Relaxed structures from a DFT study of interstitial Zn at the 90° Shockley partial in Si (Fd-3m)

They can include metastable forms and reference structures, such as a clean host or a free molecule. Learned potentials proposed many of the starting structures, and made any amorphous part.

The defect in the dipole's cell (Si576Zn), relaxed in r2SCAN:
577
Lattice="18.8602 -18.9094 0.0129 21.0645 18.9094 -0.0214 0 0 15.3992" pbc="T T T"
Si 19.649 -16.154 0.024
Si 21.835 -15.347 0.022
Si 15.07 -13.003 0.012
Si 21.738 -12.991 0.014
Si 17.291 -12.208 0.016
Si 23.922 -12.161 0.013
Si 10.538 -9.851 0.022
Si 17.258 -9.842 0.012
Si 23.896 -9.82 0.008
Si 19.483 -9.056 0.011
Si 19.513 -6.696 0.012
Si 26.122 -6.699 0
Si 8.258 -5.881 0.011
Si 15.067 -5.9 0.005
Si 21.74 -5.905 0.008
Si 28.335 -5.931 0.022
Si 28.378 -3.586 0.029
Si 8.187 -3.508 0.001
Si 15.165 -3.533 0.004
Si 21.842 -3.545 0.01
Si 3.694 -2.762 0.029
Si 17.437 -2.758 0.004
Si 24.075 -2.756 0.002
Si 17.733 -0.407 0.013
Si 19.969 0.399 -0.005
Si 20.252 2.749 0.006
Si 34.012 2.724 0
Si 7.342 2.791 0.003
Si 13.743 2.897 0.017
Si 29.312 3.431 0.049
Si 22.503 3.541 0.005
Si 36.231 3.542 0.001
Si 15.95 3.609 0.007
Si 29.349 5.83 0.023
Si 16.012 5.945 0.009
Si 22.612 5.899 0.005
Si 18.221 6.717 0.003
Si 24.857 6.674 0.006
Si 31.589 6.664 0.01
Si 24.89 9.041 0.005
Si 11.641 9.066 -0.01
Si 18.243 9.064 0.005
Si 13.845 9.832 0.024
Si 20.458 9.837 0.006
Si 27.124 9.826 0.014
Si 20.431 12.186 0.012
Si 27.103 12.202 0.003
Si 16.013 12.955 -0.015
Si 22.638 12.986 0.002
Si 22.553 15.343 0.005
Si 18.106 16.127 -0.013
Si 3.396 -0.399 0.105
Si 1.151 0.402 0.073
Si 7.636 0.429 0.074
Si 13.821 12.166 0.055
Si 30.592 -2.849 0.157
Si 13.348 0.615 0.263
Si 31.108 -0.608 0.702
Si 11.137 0.618 1.257
Si 33.339 -0.586 1.638
Si 11.721 -3.426 1.806
Si 10.578 2.869 1.761
Si 16.323 -16.152 1.943
Si 18.525 -15.35 1.946
Si 18.421 -12.993 1.939
Si 25.024 -12.958 1.924
Si 13.893 -12.261 1.936
Si 20.628 -12.201 1.937
Si 13.889 -9.868 1.929
Si 20.594 -9.845 1.933
Si 27.185 -9.817 1.907
Si 16.129 -9.067 1.939
Si 29.402 -9.092 1.926
Si 9.423 -9.032 1.946
Si 22.801 -9.044 1.935
Si 29.398 -6.773 1.932
Si 16.162 -6.69 1.941
Si 22.828 -6.694 1.932
Si 9.432 -6.632 1.932
Si 18.408 -5.91 1.938
Si 25.043 -5.912 1.925
Si 11.686 -5.826 1.869
Si 25.131 -3.56 1.927
Si 18.51 -3.546 1.94
Si 33.743 -2.878 1.928
Si 20.76 -2.753 1.931
Si 14.056 -2.702 1.908
Si 21.034 -0.401 1.914
Si 27.592 -0.431 1.883
Si 23.304 0.387 1.865
Si 37.701 0.395 1.914
Si 23.609 2.736 1.919
Si 4.082 2.759 1.938
Si 16.962 2.758 1.937
Si 32.724 3.385 1.924
Si 25.902 3.487 1.916
Si 6.231 3.609 1.908
Si 19.186 3.551 1.933
Si 12.711 3.733 1.922
Si 32.713 5.803 1.917
Si 19.29 5.907 1.93
Si 25.98 5.864 1.922
Si 12.733 6.04 1.931
Si 14.947 6.744 1.934
Si 21.517 6.692 1.931
Si 8.341 6.77 1.863
Si 21.554 9.05 1.933
Si 28.262 9.03 1.938
Si 14.95 9.072 1.945
Si 23.778 9.841 1.928
Si 17.147 9.858 1.93
Si 17.11 12.203 1.927
Si 23.758 12.205 1.93
Si 19.307 12.987 1.925
Si 25.981 13.005 1.93
Si 19.21 15.338 1.918
Si 21.398 16.139 1.918
Si 21.083 18.497 1.926
Si 31.591 -6.006 2.021
Si 4.842 -3.538 1.956
Si 27.348 -2.788 1.956
Si 7.063 -2.704 1.96
Si 14.528 -0.373 2.008
Si 4.508 0.416 2.02
Si 16.743 0.403 1.96
Si 30.371 2.644 2.029
Si 28.24 6.631 1.96
Si 31.571 -3.681 2.088
Si 6.813 -0.337 2.116
Si 29.781 0.341 2.341
Si 11.239 -0.342 3.462
Si 34.254 0.342 3.673
Si 9.471 3.687 3.697
Si 26.085 -9.071 3.839
Si 12.773 -9.035 3.846
Si 26.087 -6.744 3.85
Si 12.79 -6.635 3.824
Si 24.065 -2.762 3.847
Si 10.663 -2.649 3.754
Si 24.28 -0.408 3.824
Si 36.568 -0.416 3.795
Si 26.498 0.366 3.777
Si 33.982 2.708 3.822
Si 13.684 2.785 3.828
Si 22.513 3.536 3.844
Si 36.208 3.529 3.837
Si 22.623 5.898 3.848
Si 9.45 6.011 3.765
Si 31.6 6.638 3.849
Si 24.868 6.68 3.843
Si 24.908 9.055 3.846
Si 27.148 12.25 3.848
Si 22.618 12.983 3.849
Si 22.518 15.34 3.845
Si 18.106 16.146 3.843
Si 19.648 -16.152 3.871
Si 21.834 -15.345 3.871
Si 15.062 -13.014 3.858
Si 21.732 -12.995 3.863
Si 17.286 -12.217 3.862
Si 23.924 -12.196 3.858
Si 10.542 -9.867 3.86
Si 17.259 -9.853 3.859
Si 23.886 -9.853 3.856
Si 19.483 -9.064 3.858
Si 19.515 -6.704 3.857
Si 28.302 -6.041 3.853
Si 15.051 -5.872 3.864
Si 21.739 -5.907 3.855
Si 8.321 -5.799 3.863
Si 28.322 -3.735 3.862
Si 21.839 -3.552 3.851
Si 34.808 -3.595 3.884
Si 15.124 -3.495 3.87
Si 8.316 -3.387 3.855
Si 3.656 -2.769 3.867
Si 17.415 -2.744 3.867
Si 3.336 -0.408 3.872
Si 17.714 -0.393 3.921
Si 1.096 0.398 3.851
Si 13.433 0.427 3.901
Si 19.983 0.397 3.871
Si 20.262 2.749 3.854
Si 26.975 2.695 3.875
Si 7.3 2.894 3.859
Si 15.899 3.558 3.857
Si 29.348 5.824 3.913
Si 15.989 5.911 3.86
Si 18.202 6.698 3.854
Si 11.641 6.777 3.852
Si 11.636 9.096 3.858
Si 18.229 9.051 3.854
Si 13.854 9.82 3.878
Si 20.441 9.839 3.854
Si 27.146 9.858 3.854
Si 13.838 12.142 3.909
Si 20.409 12.195 3.852
Si 16.013 12.97 3.864
Si 30.454 -2.867 4.022
Si 29.312 3.426 3.975
Si 7.727 0.607 4.124
Si 29.88 -0.62 4.527
Si 9.923 0.612 5.127
Si 27.673 -0.621 5.526
Si 10.451 2.857 5.63
Si 11.711 -3.436 5.74
Si 33.404 -0.411 5.719
Si 37.685 0.389 5.729
Si 8.355 6.749 5.715
Si 16.3 -16.16 5.788
Si 18.509 -15.362 5.793
Si 18.41 -13.003 5.79
Si 25.022 -12.944 5.797
Si 13.937 -12.211 5.784
Si 20.619 -12.212 5.789
Si 20.582 -9.856 5.786
Si 13.912 -9.835 5.77
Si 27.191 -9.828 5.76
Si 16.147 -9.052 5.782
Si 22.79 -9.064 5.78
Si 29.396 -9.064 5.794
Si 9.421 -9.037 5.782
Si 16.176 -6.684 5.778
Si 22.809 -6.717 5.781
Si 29.392 -6.742 5.801
Si 9.431 -6.64 5.782
Si 31.597 -5.999 5.841
Si 18.42 -5.908 5.781
Si 25.019 -5.948 5.775
Si 11.68 -5.834 5.763
Si 4.826 -3.555 5.778
Si 25.075 -3.613 5.776
Si 18.525 -3.549 5.779
Si 27.284 -2.904 5.765
Si 20.773 -2.753 5.778
Si 33.694 -2.775 5.791
Si 7.033 -2.709 5.768
Si 14.016 -2.696 5.819
Si 21.05 -0.403 5.789
Si 4.341 0.409 5.81
Si 16.583 0.408 5.846
Si 23.286 0.4 5.769
Si 23.588 2.749 5.778
Si 4.082 2.771 5.783
Si 16.949 2.751 5.785
Si 19.182 3.542 5.776
Si 25.86 3.524 5.776
Si 32.847 3.517 5.775
Si 6.238 3.631 5.801
Si 12.661 3.59 5.756
Si 12.703 5.935 5.763
Si 19.289 5.902 5.777
Si 25.964 5.89 5.777
Si 32.776 5.889 5.769
Si 14.914 6.703 5.786
Si 21.519 6.684 5.772
Si 28.219 6.665 5.806
Si 14.933 9.043 5.802
Si 21.554 9.042 5.77
Si 28.253 9.05 5.786
Si 17.137 9.834 5.782
Si 23.779 9.829 5.771
Si 17.109 12.181 5.784
Si 23.753 12.194 5.766
Si 19.302 12.989 5.776
Si 25.974 12.99 5.769
Si 19.211 15.346 5.774
Si 21.403 16.143 5.773
Si 21.102 18.506 5.754
Si 31.572 -3.677 5.891
Si 6.544 -0.373 5.873
Si 14.262 -0.334 5.948
Si 30.62 2.689 5.883
Si 31.205 0.38 6.146
Si 9.821 -0.372 7.309
Si 26.747 0.329 7.533
Si 10.41 -2.681 7.596
Si 24.431 -0.413 7.636
Si 34.49 0.404 7.628
Si 9.466 3.678 7.588
Si 9.441 6.001 7.642
Si 19.645 -16.155 7.719
Si 21.831 -15.35 7.72
Si 15.072 -12.999 7.716
Si 21.736 -12.994 7.715
Si 17.292 -12.206 7.718
Si 23.92 -12.164 7.713
Si 10.537 -9.846 7.706
Si 17.259 -9.841 7.713
Si 23.892 -9.824 7.709
Si 12.782 -9.057 7.698
Si 19.484 -9.056 7.712
Si 26.099 -9.044 7.686
Si 12.813 -6.671 7.676
Si 19.513 -6.695 7.711
Si 26.115 -6.707 7.7
Si 8.258 -5.881 7.708
Si 15.067 -5.899 7.706
Si 21.74 -5.905 7.708
Si 28.326 -5.944 7.722
Si 28.36 -3.605 7.727
Si 34.785 -3.591 7.71
Si 8.187 -3.509 7.697
Si 15.165 -3.532 7.705
Si 21.842 -3.545 7.708
Si 3.692 -2.761 7.716
Si 17.437 -2.758 7.705
Si 24.075 -2.756 7.699
Si 17.732 -0.407 7.713
Si 36.707 -0.414 7.695
Si 1.139 0.399 7.705
Si 19.968 0.398 7.694
Si 20.252 2.748 7.705
Si 27.006 2.689 7.66
Si 34.014 2.737 7.704
Si 7.343 2.791 7.701
Si 13.743 2.897 7.718
Si 29.311 3.432 7.74
Si 22.502 3.541 7.704
Si 36.233 3.546 7.707
Si 15.951 3.609 7.708
Si 29.35 5.831 7.717
Si 16.012 5.945 7.71
Si 22.612 5.899 7.703
Si 11.645 6.745 7.683
Si 18.221 6.716 7.703
Si 24.856 6.675 7.705
Si 31.588 6.672 7.677
Si 24.89 9.042 7.702
Si 11.641 9.068 7.692
Si 18.243 9.064 7.705
Si 13.845 9.835 7.727
Si 20.457 9.839 7.694
Si 27.124 9.827 7.713
Si 20.43 12.19 7.688
Si 27.103 12.203 7.701
Si 16.006 12.973 7.703
Si 22.636 12.988 7.693
Si 22.551 15.345 7.688
Si 18.099 16.132 7.702
Si 30.569 -2.877 7.846
Si 3.388 -0.399 7.767
Si 7.637 0.429 7.768
Si 13.819 12.17 7.762
Si 13.347 0.615 7.963
Si 31.051 -0.626 8.296
Si 11.136 0.619 8.957
Si 33.217 -0.535 9.351
Si 11.719 -3.425 9.506
Si 10.578 2.87 9.461
Si 16.328 -16.178 9.644
Si 18.523 -15.356 9.649
Si 18.418 -13 9.64
Si 25.024 -12.959 9.623
Si 13.894 -12.262 9.639
Si 20.625 -12.205 9.639
Si 13.892 -9.868 9.633
Si 20.591 -9.849 9.634
Si 27.185 -9.817 9.607
Si 16.129 -9.067 9.64
Si 29.403 -9.09 9.627
Si 9.423 -9.035 9.64
Si 22.798 -9.048 9.635
Si 29.397 -6.77 9.635
Si 16.163 -6.69 9.642
Si 22.824 -6.698 9.632
Si 9.432 -6.633 9.629
Si 18.408 -5.911 9.638
Si 25.038 -5.916 9.625
Si 11.685 -5.825 9.569
Si 25.123 -3.566 9.626
Si 4.84 -3.537 9.649
Si 18.512 -3.546 9.641
Si 20.761 -2.754 9.63
Si 14.055 -2.701 9.608
Si 21.034 -0.401 9.613
Si 27.579 -0.442 9.57
Si 23.304 0.387 9.562
Si 37.812 0.386 9.587
Si 23.611 2.736 9.617
Si 4.08 2.759 9.634
Si 16.963 2.757 9.637
Si 19.188 3.549 9.633
Si 25.904 3.486 9.612
Si 32.691 3.469 9.575
Si 6.23 3.608 9.605
Si 12.711 3.733 9.622
Si 19.292 5.905 9.629
Si 25.982 5.863 9.619
Si 32.7 5.858 9.593
Si 12.733 6.041 9.631
Si 14.947 6.745 9.635
Si 21.518 6.694 9.627
Si 8.342 6.77 9.563
Si 28.262 9.028 9.637
Si 14.951 9.073 9.646
Si 21.555 9.053 9.626
Si 23.779 9.842 9.625
Si 17.149 9.858 9.63
Si 17.116 12.203 9.628
Si 23.758 12.206 9.623
Si 19.322 12.964 9.612
Si 25.981 13.006 9.626
Si 19.244 15.304 9.596
Si 21.421 16.133 9.61
Si 21.16 18.497 9.59
Si 31.587 -5.993 9.724
Si 27.336 -2.796 9.651
Si 33.722 -2.82 9.658
Si 7.062 -2.705 9.656
Si 14.527 -0.373 9.709
Si 4.497 0.414 9.699
Si 16.743 0.402 9.661
Si 30.373 2.641 9.719
Si 28.243 6.628 9.657
Si 31.562 -3.665 9.795
Si 6.806 -0.338 9.806
Si 29.77 0.331 10.01
Si 11.235 -0.341 11.163
Si 32.556 0.731 11.335
Si 9.47 3.687 11.396
Si 26.085 -9.07 11.539
Si 12.771 -9.034 11.546
Si 26.085 -6.743 11.55
Si 12.789 -6.634 11.524
Si 24.062 -2.765 11.548
Si 10.66 -2.649 11.454
Si 36.949 -0.526 11.538
Si 24.277 -0.409 11.523
Zn 34.833 0.28 11.482
Si 1.127 0.396 11.548
Si 26.493 0.361 11.47
Si 13.683 2.785 11.528
Si 33.827 2.766 11.517
Si 36.169 3.429 11.538
Si 22.517 3.538 11.543
Si 22.624 5.901 11.547
Si 9.45 6.012 11.465
Si 31.594 6.649 11.55
Si 24.871 6.68 11.542
Si 24.908 9.056 11.545
Si 20.42 12.185 11.549
Si 27.146 12.251 11.547
Si 22.626 12.979 11.548
Si 22.532 15.335 11.543
Si 19.654 -16.155 11.571
Si 21.837 -15.346 11.571
Si 15.033 -13.078 11.56
Si 21.734 -12.996 11.563
Si 17.263 -12.251 11.562
Si 23.925 -12.196 11.558
Si 10.538 -9.861 11.561
Si 17.246 -9.875 11.559
Si 23.886 -9.853 11.555
Si 19.473 -9.077 11.558
Si 19.509 -6.713 11.557
Si 28.299 -6.037 11.554
Si 15.05 -5.872 11.564
Si 21.734 -5.913 11.556
Si 8.321 -5.802 11.564
Si 28.311 -3.73 11.563
Si 21.836 -3.556 11.552
Si 34.843 -3.57 11.575
Si 15.124 -3.494 11.57
Si 8.312 -3.388 11.555
Si 3.666 -2.769 11.566
Si 17.416 -2.744 11.566
Si 3.356 -0.407 11.57
Si 17.716 -0.394 11.621
Si 13.43 0.427 11.601
Si 19.986 0.397 11.572
Si 20.265 2.749 11.554
Si 26.974 2.689 11.571
Si 7.297 2.894 11.557
Si 15.899 3.557 11.557
Si 29.348 5.816 11.611
Si 15.989 5.91 11.559
Si 18.204 6.694 11.552
Si 11.642 6.779 11.552
Si 18.233 9.045 11.55
Si 11.638 9.1 11.559
Si 13.856 9.829 11.577
Si 20.446 9.832 11.552
Si 27.146 9.858 11.554
Si 13.843 12.154 11.608
Si 16.02 12.986 11.559
Si 18.193 16.056 11.55
Si 30.439 -2.855 11.727
Si 29.312 3.412 11.669
Si 7.712 0.604 11.823
Si 29.858 -0.605 12.236
Si 9.913 0.61 12.826
Si 27.654 -0.624 13.23
Si 10.447 2.855 13.329
Si 11.709 -3.436 13.439
Si 33.332 -0.427 13.398
Si 8.355 6.75 13.415
Si 16.312 -16.186 13.491
Si 18.512 -15.365 13.491
Si 18.411 -13.008 13.489
Si 25.022 -12.944 13.496
Si 13.933 -12.219 13.481
Si 20.618 -12.213 13.488
Si 20.581 -9.859 13.486
Si 13.912 -9.84 13.466
Si 27.191 -9.827 13.46
Si 16.145 -9.055 13.48
Si 22.788 -9.065 13.479
Si 29.397 -9.061 13.493
Si 9.422 -9.042 13.489
Si 16.176 -6.687 13.477
Si 22.807 -6.72 13.482
Si 29.392 -6.739 13.5
Si 9.43 -6.643 13.486
Si 31.595 -5.993 13.54
Si 18.419 -5.91 13.48
Si 25.016 -5.95 13.475
Si 11.679 -5.833 13.463
Si 4.825 -3.554 13.483
Si 18.525 -3.55 13.479
Si 25.071 -3.616 13.479
Si 27.277 -2.905 13.471
Si 20.773 -2.754 13.479
Si 33.695 -2.78 13.467
Si 7.032 -2.708 13.472
Si 14.015 -2.696 13.518
Si 21.053 -0.403 13.49
Si 4.33 0.406 13.527
Si 16.584 0.408 13.545
Si 23.289 0.4 13.471
Si 37.847 0.386 13.48
Si 23.591 2.749 13.479
Si 4.083 2.77 13.485
Si 16.95 2.751 13.484
Si 19.184 3.542 13.476
Si 25.865 3.522 13.476
Si 6.238 3.63 13.502
Si 12.658 3.588 13.454
Si 32.812 3.567 13.511
Si 12.702 5.933 13.462
Si 19.29 5.902 13.477
Si 25.966 5.889 13.477
Si 32.76 5.922 13.488
Si 14.913 6.702 13.484
Si 21.52 6.685 13.473
Si 28.221 6.661 13.506
Si 14.934 9.043 13.498
Si 21.554 9.044 13.475
Si 28.253 9.047 13.486
Si 17.14 9.828 13.475
Si 23.78 9.829 13.473
Si 17.119 12.173 13.47
Si 23.754 12.194 13.471
Si 19.322 12.957 13.488
Si 25.973 12.991 13.471
Si 19.254 15.301 13.496
Si 21.431 16.135 13.481
Si 21.211 18.505 13.498
Si 31.57 -3.669 13.589
Si 6.537 -0.373 13.583
Si 14.263 -0.334 13.647
Si 30.611 2.682 13.589
Si 31.159 0.367 13.927
Si 9.819 -0.372 15.01
Si 26.751 0.33 15.241
Si 34.509 0.394 15.249
Si 10.41 -2.681 15.297
Si 24.434 -0.413 15.341
Si 9.466 3.678 15.288
Si 9.441 6.001 15.341
Si 12.781 -9.058 15.395
Si 26.103 -9.038 15.385
Si 12.812 -6.671 15.373
Si 34.799 -3.615 15.381
Si 36.725 -0.419 15.353
Si 27.007 2.69 15.367
Si 11.645 6.744 15.382
